Relaxed point defects in HgGa4As4Se (R3m)

Each is one defect in a periodic cell, named by the atoms that it adds and removes. Nearby atoms may have rearranged, and its site needn't be the most stable one. Unless it was free, the lattice is the bulk crystal's, which may come from another functional.

One interstitial As atom (As29Ga28Hg7Se7, charge -3), loosely relaxed in r2SCAN+rVV10:
71
Lattice="-8.0518 -6.9731 0 2.013 -10.4597 0 0 -2.3244 16.7884" pbc="T T T"
Hg -1.93 -10.596 0.002
Hg -4.179 -13.96 0.11
Hg 1.832 -10.522 0.097
Hg -6.029 -10.368 0.127
Hg -0.101 -6.967 0.113
Hg -2.021 -3.283 0.091
As -4.019 -6.953 2.505
As -6.05 -17.409 2.636
As -4.065 -13.949 2.643
As -2.014 -10.474 2.564
As -0.011 -6.931 2.64
As -2.031 -3.477 2.624
As -6.007 -10.451 2.657
Ga -2.016 -8.153 3.322
Ga -6.06 -15.105 3.436
Ga -4.006 -11.63 3.418
Ga 0.001 -11.627 3.405
Ga -6.003 -8.107 3.355
Ga -4.033 -4.667 3.373
Ga 0.01 -4.622 3.401
As 0.022 -11.646 5.842
As -1.988 -8.161 5.764
As -5.988 -8.112 5.797
As -4.012 -4.655 5.824
As 0.016 -4.641 5.835
As -6.037 -15.11 5.876
As -4.009 -11.639 5.859
Ga -3.978 -9.304 6.609
Ga 0.013 -9.339 6.631
Ga -1.987 -5.854 6.583
Ga 0.075 -2.317 6.601
Ga -3.997 -16.276 6.657
Ga -6.029 -12.79 6.684
Ga -1.986 -12.805 6.659
As -3.941 -9.19 9.031
As -1.984 -5.906 8.988
As 0.192 -2.29 9.001
As -4.036 -16.213 9.092
As -6.159 -12.758 9.115
As -2.215 -12.696 9.075
As 0.017 -9.419 9.053
Ga -5.984 -17.467 9.882
Ga -4.162 -13.892 9.916
Ga -5.869 -10.402 9.867
Ga -2.048 -10.419 9.913
Ga -0.053 -7.139 9.853
Ga -4.022 -6.899 9.888
Ga -1.132 -3.958 10.163
As -1.007 -13.394 11.135
Ga -0.061 -4.602 12.215
As -6.053 -17.494 12.315
As -5.936 -10.445 12.311
As -0.024 -7.054 12.292
As -4.026 -6.912 12.333
As -4.098 -13.998 12.38
As -1.99 -10.421 12.378
Ga 0.009 -11.835 12.929
Ga -1.855 -15.005 12.968
Ga -6.099 -15.164 13.138
Ga -3.981 -11.66 13.115
Ga -6.017 -8.131 13.102
Ga -2.047 -8.118 13.13
As -1.666 -3.684 13.746
Se -6.138 -15.073 15.545
Se -3.972 -11.63 15.533
Se -6.163 -8.149 15.512
Se -2.037 -7.995 15.54
Se -2.195 -15.232 15.564
Se -0.044 -11.492 15.562
Se 0.066 -4.667 15.596
Hg -4.064 -9.238 16.716

One interstitial As atom (As29Ga28Hg7Se7, charge +2, atomic moments summing to 0.6 μB), loosely relaxed in r2SCAN+rVV10:
71
Lattice="-8.0518 -6.9731 0 2.013 -10.4597 0 0 -2.3244 16.7884" pbc="T T T"
Hg -4.084 -13.801 0.149
Hg -2.444 -10.177 0.073
Hg -4.102 -7.172 0.073
Hg -7.518 -6.557 0.124
Hg -6.15 -10.915 0.163
Hg -0.091 -6.97 0.191
Hg -1.993 -4.112 0.162
As -6.016 -17.374 2.572
As -6.064 -10.45 2.632
As -2.057 -10.409 2.575
As -4.032 -6.95 2.585
As -2.004 -3.49 2.599
As -4.022 -13.898 2.654
As -0.011 -6.964 2.689
Ga -0.006 -11.585 3.236
Ga -6.014 -15.09 3.415
Ga -4.032 -11.589 3.417
Ga -6.033 -8.113 3.369
Ga -2.037 -8.125 3.414
Ga -4.02 -4.643 3.379
Ga 0.005 -4.646 3.44
As -0.007 -11.596 5.714
As -6.045 -15.09 5.834
As -4.026 -11.607 5.838
As -6.046 -8.127 5.803
As -2.032 -8.123 5.835
As -4.03 -4.645 5.81
As -0.011 -4.632 5.852
Ga -4.024 -16.271 6.589
Ga -6.033 -12.777 6.606
Ga -1.987 -12.782 6.562
Ga -4.03 -9.294 6.61
Ga -0.004 -9.302 6.581
Ga -2.013 -5.809 6.605
Ga -0.016 -2.301 6.565
As -4.029 -16.26 9.026
As -6.039 -12.767 9.037
As -2.002 -12.783 9.01
As -4.026 -9.284 9.043
As -0.009 -9.291 9.026
As -2.014 -5.792 9.038
As -0.016 -2.3 9.006
Ga -6.037 -17.43 9.797
Ga -4.015 -13.943 9.797
Ga -2.006 -10.476 9.803
Ga -6.047 -10.444 9.781
Ga -4.018 -6.961 9.796
Ga 0.007 -6.967 9.801
Ga -1.997 -3.481 9.815
As -6.038 -17.424 12.247
As -6.036 -10.444 12.224
As -4.019 -6.961 12.239
As -4.014 -13.933 12.254
As -2.006 -10.453 12.259
As 0.021 -6.948 12.259
As -1.993 -3.486 12.274
Ga -1.985 -8.124 12.947
Ga -6.019 -15.106 12.989
Ga -1.996 -15.107 12.993
Ga -4.018 -11.614 12.99
Ga 0.015 -11.63 12.991
Ga -6.03 -8.142 12.973
Ga 0.037 -4.64 13.034
Se -6.131 -15.331 15.414
Se -2.028 -15.089 15.438
Se -4.386 -11.709 15.398
Se 0.032 -11.623 15.45
Se -2.048 -8.4 15.368
Se -5.756 -7.918 15.372
Se 0.212 -4.564 15.462
As 0.067 -13.984 16.133

One interstitial As atom (As29Ga28Hg7Se7, charge -2, atomic moments summing to 0.6 μB), loosely relaxed in r2SCAN+rVV10:
71
Lattice="-8.0518 -6.9731 0 2.013 -10.4597 0 0 -2.3244 16.7884" pbc="T T T"
Hg -1.959 -10.578 0.011
Hg -4.195 -13.963 0.112
Hg 1.791 -10.48 0.121
Hg -6.024 -10.396 0.077
Hg -0.122 -6.988 0.119
Hg -2.106 -3.282 0.115
As -4.024 -6.938 2.521
As -4.074 -13.936 2.644
As -2.026 -10.471 2.567
As -6.034 -10.435 2.624
As -0.016 -6.936 2.636
As -2.043 -3.473 2.636
As -6.067 -17.406 2.65
Ga -2.021 -8.151 3.319
Ga -6.008 -8.099 3.346
Ga -6.065 -15.1 3.438
Ga -4.02 -11.618 3.424
Ga -0.018 -11.629 3.419
Ga -4.047 -4.651 3.386
Ga 0.002 -4.625 3.388
As -1.979 -8.17 5.756
As -5.981 -8.114 5.788
As -4.01 -4.656 5.842
As 0.024 -4.646 5.824
As -6.032 -15.113 5.879
As 0.023 -11.654 5.858
As -3.99 -11.645 5.887
Ga -3.968 -9.3 6.604
Ga 0.018 -9.344 6.626
Ga -1.98 -5.867 6.559
Ga 0.086 -2.322 6.58
Ga -3.996 -16.28 6.66
Ga -6.022 -12.794 6.68
Ga -1.957 -12.826 6.722
As -7.825 -9.258 8.977
As -3.918 -9.176 9.028
As -1.969 -5.928 8.964
As -4.03 -16.215 9.099
As -6.154 -12.753 9.115
As 0.033 -9.436 9.05
As -2.265 -12.663 9.169
Ga -5.837 -10.391 9.847
Ga -0.041 -7.157 9.834
Ga -5.973 -17.477 9.888
Ga -4.012 -6.887 9.891
Ga -4.2 -13.919 9.959
Ga -2.033 -10.37 9.957
Ga -1.072 -3.986 10.093
As -0.94 -13.44 11.088
Ga 0.018 -4.638 12.137
As -6.049 -17.51 12.321
As -5.902 -10.433 12.289
As -0.007 -7.075 12.275
As -4.006 -6.913 12.337
As -4.087 -14.008 12.413
As -1.984 -10.416 12.414
Ga 0.009 -11.841 12.923
Ga -1.847 -15.014 12.993
Ga -6.096 -15.182 13.144
Ga -3.981 -11.661 13.124
Ga -6.006 -8.13 13.109
Ga -2.03 -8.102 13.164
As -1.567 -3.735 13.669
Se -2.225 -15.202 15.54
Se -6.167 -15.074 15.549
Se -4.009 -11.594 15.541
Se -0.083 -11.496 15.534
Se -6.19 -8.149 15.518
Se -2.041 -7.983 15.565
Se -0.058 -4.616 15.556
Hg -4.082 -9.2 16.742

One interstitial Hg atom (As28Ga28Hg8Se7, charge +2), loosely relaxed in r2SCAN+rVV10:
71
Lattice="-8.0518 -6.9731 0 2.013 -10.4597 0 0 -2.3244 16.7884" pbc="T T T"
Hg -6.34 -10.234 0.011
Hg -3.858 -7.201 0.04
Hg 0.005 -0.206 0.022
Hg 0.096 -7.282 0.185
Hg -1.991 -4.066 0.166
Hg -4.006 -14.873 0.382
As -6.046 -17.417 2.543
As -6.074 -10.43 2.512
As -2.004 -10.432 2.493
As -4.027 -6.974 2.556
As -0.002 -6.954 2.648
As -2.033 -3.484 2.591
As -4.038 -13.951 2.68
Ga -4.029 -11.561 3.245
Ga -0.004 -11.603 3.304
Ga -6.042 -8.133 3.327
Ga -6.057 -15.134 3.415
Ga -2.019 -8.149 3.356
Ga -4.003 -4.679 3.394
Ga 0.002 -4.619 3.364
As -4.039 -11.608 5.703
As -0.01 -11.613 5.744
As -6.055 -15.115 5.83
As -6.044 -8.116 5.756
As -2.027 -8.133 5.782
As -4.035 -4.649 5.807
As -0.002 -4.637 5.788
Ga -6.026 -12.777 6.543
Ga -2.023 -12.771 6.521
Ga -4.037 -9.303 6.539
Ga -2.01 -5.815 6.548
Ga 0.008 -2.311 6.533
Ga -4.024 -16.278 6.575
Ga -0.018 -9.312 6.571
As -4.031 -16.258 9.006
As -6.042 -12.764 8.985
As -2.032 -12.754 8.964
As -4.047 -9.29 8.983
As -0.027 -9.292 9.006
As -2.029 -5.789 8.973
As 0.004 -2.295 8.967
Ga -0.013 -6.956 9.724
Ga -2.007 -3.459 9.7
Ga -6.041 -17.422 9.761
Ga -4.02 -13.938 9.758
Ga -6.044 -10.457 9.78
Ga -2.036 -10.455 9.78
Ga -4.023 -6.973 9.759
As -1.98 -3.395 12.136
As -6.05 -17.376 12.209
As -4.027 -13.906 12.219
As -6.04 -10.413 12.239
As -2.048 -10.414 12.233
As -4.024 -6.923 12.214
As -0.053 -6.899 12.159
Ga -1.923 -15.053 12.902
Ga -6.11 -15.048 12.891
Ga -0.01 -11.559 12.937
Ga -6.038 -8.071 12.939
Ga -4.032 -11.596 13.029
Ga -2.019 -8.097 12.979
Ga -0.004 -4.597 12.971
Se -1.552 -15.09 15.345
Se -6.425 -14.981 15.329
Se 0.168 -11.62 15.354
Se -5.947 -8.44 15.358
Se -1.913 -8.388 15.39
Se -0.298 -4.727 15.376
Hg -3.988 -14.905 15.477
Se -4.069 -11.817 15.452
Hg -1.773 -12.65 16.768

One interstitial Ga atom (As28Ga29Hg7Se7, charge +3), relaxed in r2SCAN+rVV10:
71
Lattice="-8.0518 -6.9731 0 2.013 -10.4597 0 0 -2.3244 16.7884" pbc="T T T"
Hg -2.383 -10.232 0.106
Hg -4.038 -7.013 0.104
Hg -7.671 -6.774 0.105
Hg -2.008 -3.907 0.105
Hg -4.248 -14.011 0.191
Hg -5.893 -10.733 0.184
Hg 0.04 -6.747 0.188
As -6.047 -17.409 2.581
As -2.037 -10.444 2.585
As -4.036 -6.959 2.606
As -2.016 -3.481 2.581
As -4.024 -13.917 2.669
As -6.061 -10.445 2.659
As -0.009 -6.97 2.668
Ga -0.006 -11.616 3.301
Ga -6.024 -15.113 3.403
Ga -4.028 -11.598 3.417
Ga -6.045 -8.113 3.378
Ga -2.032 -8.144 3.383
Ga -4.007 -4.651 3.379
Ga -0.014 -4.649 3.41
As -6.046 -15.102 5.825
As -4.024 -11.612 5.839
As -0.009 -11.606 5.753
As -6.052 -8.125 5.81
As -2.025 -8.125 5.813
As -4.026 -4.641 5.812
As -0.01 -4.633 5.833
Ga -4.02 -16.27 6.583
Ga -6.036 -12.785 6.586
Ga -1.991 -12.787 6.573
Ga -4.029 -9.292 6.587
Ga -0.005 -9.303 6.57
Ga -2.009 -5.811 6.592
Ga -0.014 -2.312 6.573
As -4.027 -16.266 9.021
As -6.041 -12.775 9.023
As -2.017 -12.775 9.025
As -4.029 -9.288 9.021
As -0.007 -9.293 9.013
As -2.019 -5.814 9.038
As -0.002 -2.309 9.024
Ga -2.004 -3.491 9.735
Ga -6.04 -17.426 9.781
Ga -4.023 -13.954 9.778
Ga -6.03 -10.462 9.774
Ga -2.008 -10.458 9.78
Ga -4.029 -6.98 9.792
Ga 0.014 -6.978 9.78
As -6.02 -17.421 12.232
As -4.039 -13.926 12.234
As -6.016 -10.441 12.224
As -2.038 -10.443 12.23
As -4.024 -6.991 12.239
As 0.01 -6.996 12.235
As -2.007 -3.483 12.301
Ga -2.073 -15.154 12.971
Ga -6.018 -15.117 12.981
Ga -4.017 -11.627 12.997
Ga 0 -11.544 12.965
Ga -6.034 -8.141 12.988
Ga -1.997 -8.139 12.987
Ga 0.096 -4.698 12.97
Ga 0.014 -13.954 14.964
Se -6.052 -15.165 15.421
Se -4.259 -11.586 15.411
Se -0.021 -11.643 15.445
Se -1.992 -8.339 15.407
Se -5.877 -7.993 15.405
Se -1.993 -15.097 15.452
Se 0.022 -4.628 15.451

One interstitial Ga atom (As28Ga29Hg7Se7, charge +1), loosely relaxed in r2SCAN+rVV10:
71
Lattice="-8.0518 -6.9731 0 2.013 -10.4597 0 0 -2.3244 16.7884" pbc="T T T"
Hg -5.924 -17.174 0.086
Hg -4.495 -13.632 0.078
Hg -6.061 -10.565 0.052
Hg -1.898 -10.643 0.111
Hg -3.98 -7.544 0.073
Hg -0.292 -7.15 0.107
Hg -1.503 -3.138 0.101
Ga -4.012 -4.656 0.251
As -6.035 -17.396 2.599
As -4.101 -13.888 2.584
As -6.045 -10.452 2.581
As -2.016 -10.463 2.622
As -4.027 -7.036 2.576
As -0.039 -6.971 2.609
As -1.957 -3.431 2.588
Ga -4.029 -4.641 3.155
Ga -6.07 -15.099 3.396
Ga -4.036 -11.6 3.407
Ga 0.022 -11.59 3.402
Ga -2.009 -8.159 3.419
Ga -6.051 -8.147 3.378
Ga 0.021 -4.655 3.387
As -4.035 -4.634 5.679
As -6.047 -15.097 5.828
As -4.035 -11.61 5.837
As 0 -11.601 5.832
As -6.047 -8.13 5.815
As -2.02 -8.131 5.844
As -0.007 -4.647 5.822
Ga -4.001 -16.261 6.564
Ga -6.037 -12.787 6.617
Ga -2.006 -12.805 6.574
Ga -4.026 -9.295 6.613
Ga 0.005 -9.294 6.629
Ga -2.041 -5.794 6.571
Ga 0.003 -2.329 6.602
As -4.02 -16.266 9.016
As -2.021 -12.781 9.025
As -4.021 -9.279 9.05
As -2.031 -5.786 9.019
As -0.002 -2.322 9.044
As -6.041 -12.773 9.056
As 0.003 -9.284 9.063
Ga -6.022 -17.439 9.828
Ga -4.017 -13.962 9.824
Ga -6.022 -10.452 9.826
Ga -2.003 -10.46 9.83
Ga -4.016 -6.964 9.834
Ga -0.015 -6.958 9.82
Ga -2.016 -3.483 9.833
As -6.026 -17.438 12.285
As -4.005 -13.949 12.275
As -6.042 -10.45 12.271
As -2.005 -10.451 12.29
As -4.018 -6.971 12.283
As -0.014 -6.978 12.267
As -2.022 -3.482 12.29
Ga -6.022 -15.107 12.997
Ga -4.018 -11.624 12.995
Ga 0.003 -4.666 13.004
Ga -1.999 -15.126 13.087
Ga 0.014 -11.627 13.061
Ga -6.019 -8.14 13.073
Ga -2.009 -8.146 13.092
Se -6.376 -15.126 15.395
Se -3.967 -11.919 15.397
Se 0.239 -4.412 15.399
Se -2.02 -15.224 15.51
Se -0.012 -11.69 15.486
Se -5.912 -8.064 15.49
Se -2.053 -8.034 15.512

One interstitial Ga atom (As28Ga29Hg7Se7, charge +2, atomic moments summing to 0.6 μB), relaxed in r2SCAN+rVV10:
71
Lattice="-8.0518 -6.9731 0 2.013 -10.4597 0 0 -2.3244 16.7884" pbc="T T T"
Hg -5.941 -10.727 0.142
Hg -2.281 -10.257 0.091
Hg -4.053 -7.043 0.08
Hg -7.746 -6.787 0.086
Hg -2.007 -3.823 0.086
Hg -4.19 -13.979 0.156
Hg -0.018 -6.804 0.162
As -6.039 -17.411 2.581
As -6.052 -10.449 2.631
As -2.032 -10.439 2.589
As -4.031 -6.958 2.589
As -2.014 -3.477 2.581
As -4.028 -13.921 2.651
As -0.007 -6.964 2.657
Ga -0.001 -11.611 3.31
Ga -6.025 -15.112 3.394
Ga -4.027 -11.6 3.402
Ga -6.035 -8.119 3.367
Ga -2.027 -8.138 3.382
Ga -4.01 -4.649 3.369
Ga -0.006 -4.644 3.399
As -6.048 -15.1 5.819
As -4.026 -11.612 5.827
As -0.008 -11.607 5.761
As -6.047 -8.123 5.802
As -2.026 -8.125 5.812
As -4.024 -4.641 5.804
As -0.012 -4.63 5.826
Ga -4.019 -16.267 6.577
Ga -6.038 -12.782 6.584
Ga -1.996 -12.786 6.574
Ga -4.029 -9.293 6.589
Ga -0.005 -9.302 6.574
Ga -2.009 -5.812 6.594
Ga -0.007 -2.308 6.577
As -4.027 -16.263 9.016
As -6.044 -12.778 9.021
As -2.014 -12.78 9.018
As -4.03 -9.289 9.024
As -0.007 -9.292 9.014
As -2.02 -5.808 9.033
As -0.003 -2.311 9.021
Ga -6.035 -17.43 9.782
Ga -4.022 -13.951 9.785
Ga -6.034 -10.463 9.781
Ga -2.008 -10.464 9.784
Ga -4.026 -6.976 9.792
Ga 0.006 -6.975 9.787
Ga -2.005 -3.487 9.786
As -6.016 -17.419 12.231
As -4.037 -13.927 12.24
As -6.017 -10.456 12.231
As -2.027 -10.439 12.233
As -4.034 -6.989 12.239
As 0.007 -6.993 12.241
As -2.006 -3.487 12.312
Ga -2.068 -15.152 13.003
Ga -6.022 -15.114 12.988
Ga -4.005 -11.623 13.005
Ga 0.009 -11.55 12.982
Ga -6.036 -8.155 12.996
Ga -2.007 -8.132 12.991
Ga 0.085 -4.699 13.006
Ga 0.016 -13.952 14.972
Se -6.077 -15.198 15.419
Se -4.199 -11.624 15.419
Se -2.033 -8.28 15.408
Se -5.904 -8.029 15.408
Se -2.052 -15.107 15.491
Se 0.004 -11.578 15.469
Se 0.074 -4.658 15.494

Se in place of one Hg atom (As28Ga28Hg6Se8, charge +2), relaxed in r2SCAN+rVV10:
70
Lattice="-8.0518 -6.9731 0 2.013 -10.4597 0 0 -2.3244 16.7884" pbc="T T T"
Hg -4.242 -13.797 0.132
Hg -2.136 -10.674 0.106
Hg -5.802 -10.366 0.086
Hg 0.019 -6.956 0.066
Hg -3.802 -6.902 0.088
Hg -2.246 -3.447 0.149
As -6.04 -17.45 2.445
As -4.038 -13.954 2.624
As -6.039 -10.465 2.591
As -2.031 -10.472 2.608
As -4.03 -6.968 2.592
As -0.01 -6.993 2.582
As -2.017 -3.486 2.633
Ga -6.044 -15.154 3.333
Ga 0.014 -11.615 3.343
Ga -6.05 -8.142 3.324
Ga 0.012 -4.678 3.346
Ga -4.031 -11.638 3.394
Ga -2.017 -8.149 3.362
Ga -4.021 -4.665 3.383
As -6.049 -15.123 5.784
As -4.033 -11.621 5.823
As 0.012 -11.61 5.793
As -6.05 -8.123 5.78
As -2.018 -8.133 5.804
As -0.003 -4.651 5.793
As -4.036 -4.646 5.819
Ga -4.03 -16.278 6.592
Ga -6.039 -12.803 6.58
Ga -1.999 -12.786 6.584
Ga -4.028 -9.297 6.582
Ga 0.002 -9.303 6.596
Ga -2.009 -5.818 6.592
Ga 0.013 -2.334 6.579
As -4.033 -16.268 9.041
As -6.042 -12.786 9.03
As -2.009 -12.784 9.034
As -4.028 -9.303 9.035
As 0.004 -9.29 9.046
As -2.024 -5.817 9.045
As -0.004 -2.325 9.032
Ga -6.033 -17.445 9.825
Ga -4.02 -13.949 9.817
Ga -6.034 -10.47 9.808
Ga -1.999 -10.468 9.818
Ga -4.034 -6.994 9.821
Ga 0.008 -6.971 9.823
Ga -2.005 -3.499 9.815
As -6.041 -17.431 12.292
As -4.019 -13.943 12.275
As -6.028 -10.473 12.278
As -2.015 -10.45 12.28
As -4.027 -6.98 12.289
As 0.006 -6.967 12.29
As -2.017 -3.487 12.28
Ga -6.016 -15.112 13.049
Ga -2.006 -15.12 13.033
Ga -4.003 -11.637 13.049
Ga 0.006 -11.632 13.029
Ga -6.041 -8.162 13.016
Ga -2.003 -8.141 13.047
Ga 0.01 -4.64 13.02
Se -2.136 -15.208 15.449
Se -6.11 -15 15.466
Se -0.137 -11.655 15.478
Se -3.915 -11.52 15.467
Se -5.986 -8.112 15.496
Se -1.924 -8.02 15.463
Se -0.02 -4.685 15.515
Se -8 -9.322 16.328

Se in place of one Hg atom (As28Ga28Hg6Se8, charge +1, atomic moments summing to 0.6 μB), relaxed in r2SCAN+rVV10:
70
Lattice="-8.0518 -6.9731 0 2.013 -10.4597 0 0 -2.3244 16.7884" pbc="T T T"
Hg -4.228 -13.889 0.141
Hg -2.168 -10.637 0.126
Hg -5.862 -10.378 0.085
Hg 0.044 -6.999 0.088
Hg -3.718 -6.867 0.093
Hg -2.275 -3.395 0.168
As -6.06 -17.427 2.397
As -4.053 -13.958 2.645
As -2.027 -10.475 2.632
As -6.044 -10.448 2.598
As -4.037 -6.968 2.595
As -0.005 -6.997 2.608
As -2.02 -3.471 2.652
Ga -6.104 -8.106 3.313
Ga 0.012 -4.674 3.342
Ga -6.047 -15.197 3.364
Ga -4.038 -11.634 3.394
Ga 0.057 -11.585 3.359
Ga -2.026 -8.145 3.373
Ga -4.023 -4.662 3.387
As -6.052 -15.112 5.814
As -4.038 -11.617 5.828
As 0.004 -11.612 5.81
As -6.051 -8.115 5.779
As -2.018 -8.132 5.82
As -4.042 -4.645 5.829
As -0.003 -4.639 5.797
Ga -4.035 -16.277 6.608
Ga -6.042 -12.793 6.592
Ga -2.007 -12.785 6.595
Ga -4.036 -9.291 6.586
Ga 0.002 -9.308 6.607
Ga -2.007 -5.81 6.593
Ga 0.014 -2.322 6.592
As -6.042 -12.782 9.04
As -2.013 -12.78 9.044
As -4.034 -9.294 9.036
As -2.012 -5.808 9.041
As 0.003 -2.322 9.045
As -4.032 -16.27 9.056
As 0.001 -9.3 9.051
Ga -4.021 -13.95 9.829
Ga -6.032 -10.47 9.835
Ga -2.012 -10.461 9.823
Ga -4.016 -6.982 9.821
Ga 0.01 -6.982 9.816
Ga -2.003 -3.491 9.828
Ga -6.033 -17.446 9.851
As -6.04 -17.448 12.315
As -4.018 -13.942 12.286
As -6.037 -10.464 12.3
As -2.034 -10.452 12.276
As -4.006 -6.966 12.273
As 0.015 -6.996 12.261
As -2.006 -3.485 12.288
Ga -1.996 -15.115 13.043
Ga -0.022 -11.624 13.041
Ga -6.002 -8.137 13.038
Ga -1.997 -8.145 13.048
Ga 0.009 -4.688 13.017
Ga -6.011 -15.127 13.056
Ga -4.018 -11.635 13.071
Se -2.151 -15.175 15.458
Se -6.078 -15.039 15.475
Se -0.196 -11.641 15.471
Se -3.964 -11.511 15.487
Se -5.861 -8.102 15.474
Se -1.859 -7.984 15.457
Se -0.058 -4.823 15.461
Se -7.999 -9.351 15.845

Se in place of one Ga atom (As28Ga27Hg7Se8, charge +1), relaxed in r2SCAN+rVV10:
70
Lattice="-8.0518 -6.9731 0 2.013 -10.4597 0 0 -2.3244 16.7884" pbc="T T T"
Hg -2.023 -10.469 0.006
Hg -4.006 -6.997 0.032
Hg -2.007 -3.488 0.002
As -3.854 -13.865 2.488
As 1.978 -10.647 2.474
As -6.029 -10.46 2.532
As -2.033 -10.43 2.538
As -0.179 -6.885 2.505
As -1.963 -3.441 2.531
As -4.07 -6.956 2.56
Se -6.01 -15.128 3.315
Ga -3.941 -4.65 3.34
Ga -4.018 -11.573 3.361
Ga -0.068 -11.608 3.379
Ga -6.027 -8.161 3.368
Ga -2.086 -8.148 3.367
Ga 0.018 -4.597 3.358
As -4.027 -11.616 5.8
As -0.009 -11.622 5.809
As -6.048 -8.141 5.803
As -2.029 -8.127 5.804
As -4.012 -4.636 5.787
As -0.011 -4.639 5.796
As -6.035 -15.119 5.93
Ga -3.966 -16.3 6.602
Ga -2.014 -12.792 6.605
Ga -6.039 -12.749 6.604
Ga -4.025 -9.304 6.606
Ga -0.041 -9.323 6.612
Ga -2.005 -5.814 6.605
Ga 0.003 -2.33 6.604
As -4.026 -16.264 9.046
As -6.043 -12.782 9.047
As -2.018 -12.781 9.045
As -4.03 -9.292 9.046
As -2.016 -5.804 9.046
As -0.002 -2.322 9.044
As -0.004 -9.291 9.052
Ga -6.032 -17.441 9.837
Ga -4.019 -13.95 9.847
Ga -6.031 -10.464 9.843
Ga -2.012 -10.464 9.845
Ga -4.018 -6.976 9.845
Ga 0.002 -6.975 9.846
Ga -2.007 -3.489 9.843
As -6.038 -17.437 12.289
As -4.027 -13.947 12.296
As -6.038 -10.465 12.29
As -2.01 -10.464 12.291
As -4.023 -6.976 12.292
As 0.003 -6.979 12.293
As -2.01 -3.49 12.29
Ga -6.028 -15.123 13.068
Ga -2.003 -15.119 13.063
Ga -4.015 -11.63 13.065
Ga 0.011 -11.636 13.061
Ga -6.029 -8.148 13.057
Ga -2.005 -8.149 13.065
Ga 0.01 -4.663 13.061
Se -6.044 -15.096 15.481
Se -1.999 -15.101 15.471
Se -4.021 -11.618 15.473
Se -0.02 -11.613 15.473
Se -6.01 -8.143 15.47
Se -2.032 -8.122 15.473
Se -0.002 -4.644 15.468
Hg -6.032 -19.726 16.727
Hg -4.027 -16.276 16.746
Hg -6.036 -12.763 16.783
Hg -0.014 -9.287 16.766

As in place of one Se atom (As29Ga28Hg7Se6, charge -1), relaxed in r2SCAN+rVV10:
70
Lattice="-8.0518 -6.9731 0 2.013 -10.4597 0 0 -2.3244 16.7884" pbc="T T T"
Hg -4.19 -13.875 0.009
Hg -4.019 -6.968 0.032
As -6.047 -17.414 2.536
As -2.027 -10.463 2.539
As -6.042 -10.435 2.538
As -0.024 -6.978 2.545
As -2.006 -3.481 2.542
As -4.018 -13.949 2.552
As -4.033 -6.963 2.565
Ga -6.038 -15.102 3.327
Ga -4.035 -11.632 3.327
Ga 0.006 -11.622 3.316
Ga -2.014 -8.152 3.33
Ga -6.044 -8.136 3.331
Ga 0.02 -4.659 3.321
Ga -4.012 -4.646 3.334
As -6.045 -15.103 5.787
As -4.032 -11.616 5.788
As -0.002 -11.614 5.779
As -6.046 -8.124 5.79
As -2.022 -8.134 5.789
As -4.025 -4.641 5.792
As -0.004 -4.643 5.783
Ga -4.022 -16.269 6.591
Ga -6.036 -12.788 6.59
Ga -2.006 -12.784 6.586
Ga -4.025 -9.301 6.593
Ga 0.003 -9.302 6.591
Ga -2.005 -5.817 6.589
Ga 0.005 -2.33 6.587
As -4.031 -16.261 9.041
As -6.045 -12.781 9.04
As -2.015 -12.779 9.034
As -4.032 -9.296 9.041
As -0.001 -9.293 9.041
As -2.018 -5.809 9.037
As -0.001 -2.322 9.035
Ga -2.005 -10.463 9.847
Ga -4.025 -6.978 9.846
Ga -2.006 -3.492 9.843
Ga -6.032 -17.444 9.852
Ga -4.018 -13.946 9.854
Ga -6.033 -10.471 9.851
Ga 0.002 -6.977 9.856
As -6.038 -17.436 12.297
As -4.029 -13.945 12.298
As -6.043 -10.471 12.296
As -2.009 -10.455 12.292
As -4.032 -6.971 12.292
As 0.001 -6.981 12.299
As -2.014 -3.488 12.289
Ga -6.028 -15.121 13.12
Ga -2.005 -15.113 13.091
Ga -4.009 -11.628 13.091
Ga 0.01 -11.637 13.091
Ga -6.032 -8.157 13.088
Ga -2.013 -8.14 13.094
Ga -0.001 -4.665 13.097
Se -2.005 -15.179 15.483
As -6.052 -15.114 15.495
Se -4.026 -11.597 15.485
Se -0.068 -11.628 15.483
Se -6.016 -8.133 15.48
Se -2.017 -8.141 15.488
Se 0.037 -4.599 15.489
Hg -6.017 -12.951 16.778
Hg -2.057 -12.867 16.781
Hg 1.99 -12.72 16.775
Hg 0.133 -9.238 16.787
Hg -1.95 -5.808 16.785
